Relaxed structures from a DFT study of SiBr adsorbed on Si-terminated TaSi2(10-12)

They can include metastable forms and reference structures, such as a clean host or a free molecule. Learned potentials proposed many of the starting structures, and made any amorphous part.

A slab (BrSi61Ta27), relaxed in rev-vdW-DF2 with the first 45 atoms held:
89
Lattice="14.3049 0 0 -4.6427 10.6756 0 0 0 25" pbc="T T F"
Si 10.787 1.638 6
Si 6.519 2.264 6.038
Si -0.298 5.197 6
Si 9.74 5.822 6.038
Si 2.923 8.755 6
Si -1.344 9.381 6.038
Si 13.721 0.529 6.488
Si 2.636 4.087 6.488
Si 5.857 7.646 6.488
Ta 8.317 0.564 6.88
Si 4.068 1.101 6.86
Ta 11.538 4.123 6.88
Si 7.289 4.66 6.86
Ta 0.454 7.681 6.88
Si 10.509 8.218 6.86
Ta 0.257 3.004 7.31
Ta 3.478 6.563 7.31
Ta 6.698 10.121 7.31
Ta 1.67 0.107 7.74
Ta 4.891 3.665 7.74
Ta 8.112 7.224 7.74
Si 9.069 3.049 7.759
Si -2.015 6.607 7.759
Si 1.205 10.166 7.759
Si 12.182 1.921 8.132
Si 1.098 5.48 8.132
Si 4.319 9.038 8.132
Si 6.761 2.045 8.581
Si 2.493 2.671 8.62
Si 9.981 5.604 8.581
Si 5.714 6.229 8.62
Si -1.103 9.162 8.581
Si 8.935 9.788 8.62
Si 9.695 0.936 9.069
Si -1.389 4.494 9.069
Si 1.831 8.053 9.069
Si 0.042 1.508 9.442
Si 3.263 5.067 9.442
Si 6.483 8.625 9.442
Ta 4.291 0.971 9.461
Ta 7.512 4.53 9.461
Ta 10.733 8.088 9.461
Ta 10.536 3.411 9.891
Ta -0.548 6.97 9.891
Ta 2.672 10.528 9.891
Ta 11.96 0.512 10.342
Si 5.043 3.443 10.307
Ta 0.864 4.066 10.301
Si 8.263 7.004 10.315
Ta 4.074 7.627 10.292
Si -2.8 10.573 10.31
Si 8.18 2.327 10.697
Si 11.413 5.878 10.688
Si 0.317 9.44 10.698
Si 12.759 3.089 11.186
Si 5.925 6.02 11.241
Si 1.691 6.635 11.169
Si 9.203 9.592 11.179
Si 4.915 10.199 11.169
Si 2.713 2.463 11.261
Si 5.649 1.363 11.71
Si 8.863 4.925 11.72
Si -2.209 8.453 11.72
Ta 0.294 1.45 12.004
Ta 3.508 4.969 12.027
Ta 6.751 8.527 12.046
Si 10.369 1.943 12.206
Si -0.681 5.493 12.209
Si 2.545 9.042 12.204
Ta 3.333 0.226 12.399
Ta 6.531 3.785 12.374
Ta 9.74 7.358 12.392
Ta 7.911 0.911 12.836
Ta 11.127 4.48 12.834
Ta 0.042 8.033 12.842
Si 1.113 3.845 12.945
Si 4.377 7.387 12.934
Si 12.221 0.382 12.99
Si -3.655 9.865 13.221
Si 4.145 2.662 13.251
Si 7.32 6.169 13.263
Si 12.801 2.708 13.621
Si 8.858 3.315 13.623
Si 1.683 6.213 13.573
Si -2.22 6.857 13.622
Si 4.926 9.789 13.581
Si 1.009 10.426 13.61
Si 8.528 9.077 14.018
Br 8.008 8.918 16.203

A slab (BrSi61Ta27), relaxed in rev-vdW-DF2 with the first 45 atoms held:
89
Lattice="14.3049 0 0 -4.6427 10.6756 0 0 0 25" pbc="T T F"
Si 10.787 1.638 6
Si 6.519 2.264 6.038
Si -0.298 5.197 6
Si 9.74 5.822 6.038
Si 2.923 8.755 6
Si -1.344 9.381 6.038
Si 13.721 0.529 6.488
Si 2.636 4.087 6.488
Si 5.857 7.646 6.488
Ta 8.317 0.564 6.88
Si 4.068 1.101 6.86
Ta 11.538 4.123 6.88
Si 7.289 4.66 6.86
Ta 0.454 7.681 6.88
Si 10.509 8.218 6.86
Ta 0.257 3.004 7.31
Ta 3.478 6.563 7.31
Ta 6.698 10.121 7.31
Ta 1.67 0.107 7.74
Ta 4.891 3.665 7.74
Ta 8.112 7.224 7.74
Si 9.069 3.049 7.759
Si -2.015 6.607 7.759
Si 1.205 10.166 7.759
Si 12.182 1.921 8.132
Si 1.098 5.48 8.132
Si 4.319 9.038 8.132
Si 6.761 2.045 8.581
Si 2.493 2.671 8.62
Si 9.981 5.604 8.581
Si 5.714 6.229 8.62
Si -1.103 9.162 8.581
Si 8.935 9.788 8.62
Si 9.695 0.936 9.069
Si -1.389 4.494 9.069
Si 1.831 8.053 9.069
Si 0.042 1.508 9.442
Si 3.263 5.067 9.442
Si 6.483 8.625 9.442
Ta 4.291 0.971 9.461
Ta 7.512 4.53 9.461
Ta 10.733 8.088 9.461
Ta 10.536 3.411 9.891
Ta -0.548 6.97 9.891
Ta 2.672 10.528 9.891
Ta 11.95 0.517 10.303
Si 5.043 3.45 10.313
Ta 0.858 4.082 10.298
Si 8.272 7 10.311
Ta 4.085 7.623 10.295
Si -2.824 10.558 10.311
Si 8.178 2.327 10.703
Si 11.394 5.888 10.696
Si 0.313 9.433 10.697
Si 4.928 10.173 11.149
Si 2.682 2.457 11.226
Si 12.776 3.08 11.165
Si 1.688 6.632 11.171
Si 5.922 6.021 11.255
Si 9.143 9.575 11.257
Si 5.663 1.348 11.637
Si 8.865 4.91 11.721
Si -2.215 8.484 11.719
Ta 0.286 1.412 12.023
Ta 3.504 4.967 12.016
Ta 6.733 8.517 12.032
Si 10.402 1.913 12.189
Si -0.692 5.484 12.208
Si 2.569 9.03 12.217
Ta 3.318 0.25 12.381
Ta 6.537 3.778 12.415
Ta 9.769 7.345 12.388
Ta 7.924 0.91 12.838
Ta 11.136 4.475 12.836
Ta 0.048 8.022 12.845
Si 12.214 0.283 12.943
Si 1.099 3.83 12.945
Si 4.363 7.36 12.948
Si 4.18 2.735 13.239
Si 7.378 6.226 13.24
Si -3.725 9.789 13.246
Si 12.782 2.665 13.574
Si 8.914 3.305 13.649
Si 1.675 6.194 13.582
Si -2.213 6.877 13.628
Si 4.937 9.776 13.562
Si 0.961 10.404 13.559
Si 6.189 2.05 14.467
Br 6.277 2.355 16.689

A slab (BrSi61Ta27), relaxed in rev-vdW-DF2 with the first 45 atoms held:
89
Lattice="14.3049 0 0 -4.6427 10.6756 0 0 0 25" pbc="T T F"
Si 10.787 1.638 6
Si 6.519 2.264 6.038
Si -0.298 5.197 6
Si 9.74 5.822 6.038
Si 2.923 8.755 6
Si -1.344 9.381 6.038
Si 13.721 0.529 6.488
Si 2.636 4.087 6.488
Si 5.857 7.646 6.488
Ta 8.317 0.564 6.88
Si 4.068 1.101 6.86
Ta 11.538 4.123 6.88
Si 7.289 4.66 6.86
Ta 0.454 7.681 6.88
Si 10.509 8.218 6.86
Ta 0.257 3.004 7.31
Ta 3.478 6.563 7.31
Ta 6.698 10.121 7.31
Ta 1.67 0.107 7.74
Ta 4.891 3.665 7.74
Ta 8.112 7.224 7.74
Si 9.069 3.049 7.759
Si -2.015 6.607 7.759
Si 1.205 10.166 7.759
Si 12.182 1.921 8.132
Si 1.098 5.48 8.132
Si 4.319 9.038 8.132
Si 6.761 2.045 8.581
Si 2.493 2.671 8.62
Si 9.981 5.604 8.581
Si 5.714 6.229 8.62
Si -1.103 9.162 8.581
Si 8.935 9.788 8.62
Si 9.695 0.936 9.069
Si -1.389 4.494 9.069
Si 1.831 8.053 9.069
Si 0.042 1.508 9.442
Si 3.263 5.067 9.442
Si 6.483 8.625 9.442
Ta 4.291 0.971 9.461
Ta 7.512 4.53 9.461
Ta 10.733 8.088 9.461
Ta 10.536 3.411 9.891
Ta -0.548 6.97 9.891
Ta 2.672 10.528 9.891
Ta 11.943 0.509 10.295
Si 5.045 3.445 10.315
Ta 0.868 4.073 10.302
Si 8.255 7.003 10.306
Ta 4.08 7.636 10.298
Si -2.809 10.555 10.31
Si 8.174 2.323 10.704
Si 11.394 5.882 10.714
Si 0.306 9.447 10.702
Si 12.795 3.053 11.146
Si 1.69 6.636 11.166
Si 9.142 9.59 11.229
Si 4.91 10.186 11.171
Si 2.708 2.461 11.257
Si 5.915 6.022 11.252
Si 8.892 4.919 11.644
Si 5.648 1.368 11.719
Si -2.231 8.466 11.731
Ta 0.3 1.404 12.025
Ta 3.508 4.97 12.025
Ta 6.73 8.517 12.019
Si 10.425 1.892 12.211
Si -0.695 5.472 12.189
Si 2.525 9.038 12.207
Ta 3.322 0.23 12.39
Ta 6.547 3.811 12.401
Ta 9.726 7.373 12.419
Ta 7.911 0.896 12.846
Ta 11.154 4.422 12.838
Ta 0.04 8.027 12.841
Si 12.228 0.227 12.942
Si 1.127 3.841 12.941
Si 4.329 7.38 12.943
Si 4.141 2.672 13.247
Si -3.73 9.813 13.228
Si 7.429 6.245 13.264
Si 8.839 3.302 13.549
Si 12.811 2.624 13.554
Si 1.693 6.222 13.572
Si 4.9 9.749 13.58
Si 0.999 10.432 13.625
Si -2.205 6.847 13.683
Si 9.83 5.832 14.5
Br 9.661 6.104 16.717
